Relaxed structures from a DFT study of the reaction In(CH3)3(g) + H* → In(CH3)2* + CH4(g) (exchange with a surface group; the molecule's C atom bonds to the surface group's H atom, and the rest of the molecule stays on the surface) at a surface N atom on H-covered GaN(000-1)

They can include metastable forms and reference structures, such as a clean host or a free molecule. Learned potentials proposed many of the starting structures, and made any amorphous part.

A slab (C3Ga48H36InN51), relaxed in r2SCAN+rVV10 with the first 45 atoms held:
139
Lattice="11.0051 0 0 -5.5026 9.5307 0 0 0 27.5" pbc="T T F"
H 0.884 0.057 6
H 2.359 0.795 6
H 7.762 2.325 6
H 6.386 3.234 6
H 7.861 3.972 6
H 2.26 5.502 6
H 0.884 6.411 6
H 2.359 7.149 6
H -3.243 8.679 6
N 1.834 0 6.337
N 7.337 3.177 6.337
N 1.834 6.354 6.337
H 7.337 0 6.707
H -0.917 1.588 6.707
H 4.586 1.588 6.707
H 1.834 3.177 6.707
H -0.917 4.765 6.707
H 4.585 4.765 6.707
H -3.668 6.354 6.707
H -0.917 7.942 6.707
H 4.585 7.942 6.707
Ga 1.834 0 8.277
Ga 7.337 0 8.277
Ga -0.917 1.588 8.277
Ga 4.586 1.588 8.277
Ga 1.834 3.177 8.277
Ga 7.337 3.177 8.277
Ga -0.917 4.765 8.277
Ga 4.585 4.765 8.277
Ga -3.668 6.354 8.277
Ga 1.834 6.354 8.277
Ga -0.917 7.942 8.277
Ga 4.585 7.942 8.277
N 3.668 0 8.915
N 9.171 0 8.915
N 0.917 1.588 8.915
N 6.42 1.588 8.915
N -1.834 3.177 8.915
N 3.668 3.177 8.915
N 0.917 4.765 8.915
N 6.42 4.765 8.915
N -1.834 6.354 8.915
N 3.668 6.354 8.915
N -4.585 7.942 8.915
N 0.917 7.942 8.915
Ga 9.171 0 10.849
Ga 3.668 3.177 10.849
Ga -1.834 6.354 10.849
Ga 3.663 0 10.864
Ga 0.919 1.584 10.864
Ga 6.422 1.594 10.864
Ga 9.165 3.177 10.864
Ga 0.919 4.768 10.861
Ga 6.423 4.761 10.864
Ga 3.666 6.354 10.861
Ga -4.583 7.947 10.864
Ga 0.918 7.94 10.861
N 1.834 0 11.516
N -0.918 1.588 11.502
N 4.586 1.589 11.502
N 1.834 3.178 11.504
N 7.337 3.177 11.52
N -0.916 4.765 11.504
N 4.585 4.767 11.504
N -3.668 6.353 11.502
N 1.834 6.354 11.51
N -0.915 7.942 11.504
N 4.584 7.941 11.504
N 1.833 9.53 11.504
Ga 7.329 0.003 13.444
Ga -0.912 1.598 13.443
Ga 4.592 1.58 13.443
Ga 1.827 3.175 13.445
Ga -0.916 4.758 13.444
Ga 4.592 4.77 13.444
Ga 1.834 6.354 13.449
Ga 7.326 6.353 13.443
Ga -0.916 7.95 13.445
Ga 4.591 7.937 13.445
Ga 1.834 0 13.468
Ga 7.337 3.177 13.473
N 3.679 0.001 14.096
N 9.17 0.001 14.095
N 0.911 1.597 14.096
N 6.415 1.579 14.103
N -1.824 3.178 14.103
N 3.67 3.177 14.095
N 0.917 4.768 14.103
N 6.414 4.774 14.104
N -1.835 6.353 14.095
N 3.666 6.353 14.103
N 0.919 7.941 14.103
N 6.415 7.933 14.096
Ga 9.174 0.002 16.014
Ga 3.669 3.174 16.014
Ga 0.941 4.801 16.042
Ga -1.838 6.355 16.014
Ga 3.625 6.356 16.042
Ga 0.936 7.904 16.042
Ga 3.593 0.003 16.055
Ga 0.952 1.522 16.055
Ga 6.455 1.654 16.064
Ga 9.097 3.174 16.063
Ga 6.459 4.702 16.063
Ga -4.545 8.006 16.056
N -0.916 1.59 16.641
N 4.586 1.587 16.642
N 1.831 3.175 16.62
N -0.913 4.765 16.64
N 4.583 4.769 16.64
N 7.335 6.354 16.642
N -0.917 7.946 16.621
N 4.589 7.94 16.621
N 1.832 9.527 16.64
N 1.834 0 16.677
N 7.337 3.177 16.687
N 1.834 6.353 16.718
H 1.855 3.186 17.64
H -0.92 7.921 17.64
H 4.568 7.956 17.64
H 4.568 1.603 17.662
H 10.084 1.566 17.662
H -0.918 4.785 17.66
H 4.569 4.755 17.661
H -3.648 6.362 17.662
H 1.852 9.521 17.66
In 1.834 6.351 19.004
H 3.167 3.834 19.2
H -1.014 6.462 19.196
H 3.343 8.765 19.204
H 1.452 3.615 19.601
H 4.395 7.39 19.597
H -0.341 8.05 19.611
C 2.302 4.301 19.681
C -0.176 6.971 19.683
C 3.376 7.781 19.682
H 2.541 4.373 20.745
H -0.235 6.719 20.745
H 3.199 7.947 20.748

A slab (C3Ga48H36InN51), relaxed in r2SCAN+rVV10 with the first 45 atoms held:
139
Lattice="11.0051 0 0 -5.5026 9.5307 0 0 0 27.5" pbc="T T F"
H 0.884 0.057 6
H 2.359 0.795 6
H 7.762 2.325 6
H 6.386 3.234 6
H 7.861 3.972 6
H 2.26 5.502 6
H 0.884 6.411 6
H 2.359 7.149 6
H -3.243 8.679 6
N 1.834 0 6.337
N 7.337 3.177 6.337
N 1.834 6.354 6.337
H 7.337 0 6.707
H -0.917 1.588 6.707
H 4.586 1.588 6.707
H 1.834 3.177 6.707
H -0.917 4.765 6.707
H 4.585 4.765 6.707
H -3.668 6.354 6.707
H -0.917 7.942 6.707
H 4.585 7.942 6.707
Ga 1.834 0 8.277
Ga 7.337 0 8.277
Ga -0.917 1.588 8.277
Ga 4.586 1.588 8.277
Ga 1.834 3.177 8.277
Ga 7.337 3.177 8.277
Ga -0.917 4.765 8.277
Ga 4.585 4.765 8.277
Ga -3.668 6.354 8.277
Ga 1.834 6.354 8.277
Ga -0.917 7.942 8.277
Ga 4.585 7.942 8.277
N 3.668 0 8.915
N 9.171 0 8.915
N 0.917 1.588 8.915
N 6.42 1.588 8.915
N -1.834 3.177 8.915
N 3.668 3.177 8.915
N 0.917 4.765 8.915
N 6.42 4.765 8.915
N -1.834 6.354 8.915
N 3.668 6.354 8.915
N -4.585 7.942 8.915
N 0.917 7.942 8.915
Ga 9.17 0 10.849
Ga 3.669 3.177 10.849
Ga -1.834 6.354 10.849
Ga 3.663 0 10.864
Ga 0.92 1.584 10.864
Ga 6.422 1.593 10.864
Ga 9.165 3.177 10.863
Ga 0.919 4.768 10.861
Ga 6.422 4.761 10.864
Ga 3.665 6.354 10.861
Ga -4.583 7.947 10.864
Ga 0.918 7.94 10.861
N 1.834 0 11.517
N -0.917 1.589 11.5
N 4.585 1.588 11.503
N 1.834 3.178 11.504
N 7.336 3.177 11.519
N -0.916 4.765 11.503
N 4.585 4.767 11.504
N -3.669 6.353 11.502
N 1.834 6.354 11.511
N -0.915 7.942 11.505
N 4.585 7.941 11.504
N 1.833 9.529 11.505
Ga 7.328 0.001 13.445
Ga -0.911 1.6 13.441
Ga 4.591 1.579 13.444
Ga 1.828 3.174 13.444
Ga -0.917 4.759 13.443
Ga 4.591 4.77 13.445
Ga 7.324 6.353 13.442
Ga 4.59 7.937 13.443
Ga -0.914 7.95 13.446
Ga 1.834 0 13.469
Ga 7.336 3.177 13.471
Ga 1.834 6.354 13.451
N 3.679 -0.001 14.1
N 9.171 0.003 14.09
N 0.913 1.597 14.097
N 6.416 1.578 14.102
N -1.824 3.179 14.1
N 3.67 3.176 14.097
N 0.916 4.766 14.099
N 6.414 4.774 14.102
N -1.837 6.355 14.093
N 3.666 6.353 14.103
N 0.919 7.94 14.109
N 6.413 7.934 14.098
Ga 9.176 0.01 16.007
Ga 3.673 3.171 16.017
Ga 0.937 4.796 16.038
Ga -1.844 6.357 16.012
Ga 3.626 6.353 16.044
Ga 3.594 0 16.06
Ga 0.955 1.523 16.057
Ga 6.456 1.653 16.062
Ga 9.096 3.178 16.06
Ga 6.457 4.701 16.062
Ga 0.938 7.901 16.052
Ga -4.548 8.007 16.057
N -0.913 1.595 16.639
N 4.589 1.583 16.643
N 1.836 3.176 16.624
N -0.919 4.772 16.629
N 4.583 4.767 16.637
N 7.33 6.354 16.641
N -0.917 7.941 16.632
N 4.581 7.945 16.623
N 1.839 9.527 16.635
N 7.337 3.176 16.684
N 1.834 6.344 16.716
N -3.669 9.53 16.68
H 1.832 3.191 17.644
H -0.915 4.788 17.649
H 4.565 7.951 17.642
H 4.578 1.596 17.663
H 10.086 1.578 17.659
H 4.574 4.775 17.658
H -3.659 6.356 17.661
H -0.914 7.932 17.652
H 1.86 9.526 17.655
H 0.219 3.813 19.019
In 1.816 6.243 18.996
H 0.542 8.817 19.113
H 4.607 7 19.297
C 1 4.277 19.628
H 1.805 3.545 19.746
H 4.349 5.303 19.71
C 3.897 6.299 19.743
H -0.535 7.556 19.726
C 0.508 7.886 19.684
H 0.571 4.428 20.622
H 0.797 8.133 20.708
H 3.827 6.567 20.801

A slab (C2Ga48H32InN51), relaxed in r2SCAN+rVV10 with the first 45 atoms held:
134
Lattice="11.0051 0 0 -5.5026 9.5307 0 0 0 27.5" pbc="T T F"
H 0.884 0.057 6
H 2.359 0.795 6
H 7.762 2.325 6
H 6.386 3.234 6
H 7.861 3.972 6
H 2.26 5.502 6
H 0.884 6.411 6
H 2.359 7.149 6
H -3.243 8.679 6
N 1.834 0 6.337
N 7.337 3.177 6.337
N 1.834 6.354 6.337
H 7.337 0 6.707
H -0.917 1.588 6.707
H 4.586 1.588 6.707
H 1.834 3.177 6.707
H -0.917 4.765 6.707
H 4.585 4.765 6.707
H -3.668 6.354 6.707
H -0.917 7.942 6.707
H 4.585 7.942 6.707
Ga 1.834 0 8.277
Ga 7.337 0 8.277
Ga -0.917 1.588 8.277
Ga 4.586 1.588 8.277
Ga 1.834 3.177 8.277
Ga 7.337 3.177 8.277
Ga -0.917 4.765 8.277
Ga 4.585 4.765 8.277
Ga -3.668 6.354 8.277
Ga 1.834 6.354 8.277
Ga -0.917 7.942 8.277
Ga 4.585 7.942 8.277
N 3.668 0 8.915
N 9.171 0 8.915
N 0.917 1.588 8.915
N 6.42 1.588 8.915
N -1.834 3.177 8.915
N 3.668 3.177 8.915
N 0.917 4.765 8.915
N 6.42 4.765 8.915
N -1.834 6.354 8.915
N 3.668 6.354 8.915
N -4.585 7.942 8.915
N 0.917 7.942 8.915
Ga 3.671 3.175 10.848
Ga -1.836 6.36 10.846
Ga 3.662 0.001 10.87
Ga 9.171 0.001 10.854
Ga 0.92 1.58 10.863
Ga 6.42 1.588 10.866
Ga 9.164 3.169 10.861
Ga 0.919 4.766 10.861
Ga 6.422 4.761 10.863
Ga 3.669 6.355 10.859
Ga 0.919 7.943 10.858
Ga -4.582 7.953 10.866
N 1.834 0.003 11.534
N -0.913 1.586 11.511
N 4.586 1.587 11.508
N 1.835 3.172 11.493
N 7.334 3.173 11.511
N -0.925 4.765 11.481
N 4.584 4.767 11.503
N -3.671 6.358 11.497
N 1.836 6.359 11.498
N -0.911 7.944 11.511
N 4.585 7.942 11.508
N 1.834 9.526 11.518
Ga 1.835 3.157 13.431
Ga -0.94 4.758 13.41
Ga 4.59 4.765 13.445
Ga 1.839 6.365 13.432
Ga 7.321 6.363 13.435
Ga 4.592 7.941 13.448
Ga 1.831 0.015 13.497
Ga -0.894 1.598 13.459
Ga 4.589 1.58 13.453
Ga 7.334 3.167 13.459
Ga -0.906 7.953 13.454
Ga 1.827 9.524 13.465
N 0.905 4.768 14.002
N 9.175 0.003 14.108
N 6.415 1.574 14.107
N -1.829 3.175 14.083
N 3.668 3.176 14.097
N 6.422 4.772 14.079
N -1.84 6.359 14.077
N 3.666 6.355 14.1
N 0.925 7.928 14.148
N 6.412 7.939 14.108
N -1.82 9.527 14.113
N 0.92 1.611 14.152
Ga 0.913 4.751 15.897
Ga 9.183 0.013 16.025
Ga 3.618 3.182 16.035
Ga 9.088 3.168 16.038
Ga 6.469 4.696 16.03
Ga 3.625 6.339 16.037
Ga -1.849 6.357 15.991
Ga 3.595 0.005 16.071
Ga 6.444 1.647 16.064
Ga 0.955 7.85 16.108
Ga -4.549 8.026 16.065
Ga 0.996 1.609 16.172
N 4.578 1.593 16.644
N -0.927 4.765 16.557
N 4.611 4.765 16.598
N 7.329 6.359 16.627
N 4.575 7.935 16.646
N 1.836 0.013 16.704
N -0.915 1.602 16.661
N 7.335 3.17 16.682
N 1.837 3.28 16.743
N 1.836 6.25 16.739
N -0.915 7.93 16.655
N 1.835 9.511 16.658
H 4.64 4.749 17.615
H -0.878 4.768 17.574
H -3.65 6.34 17.647
H 7.365 0.015 17.678
H 4.555 1.617 17.664
H 10.039 1.611 17.68
H -0.967 7.905 17.674
H 4.573 7.946 17.666
In 1.91 4.732 18.514
H -0.593 3.913 19.464
H 4.414 3.966 19.518
H -0.51 5.684 19.515
H 4.306 5.735 19.515
C 0.057 4.764 19.678
C 3.747 4.813 19.694
H 0.319 4.723 20.737
H 3.463 4.797 20.748
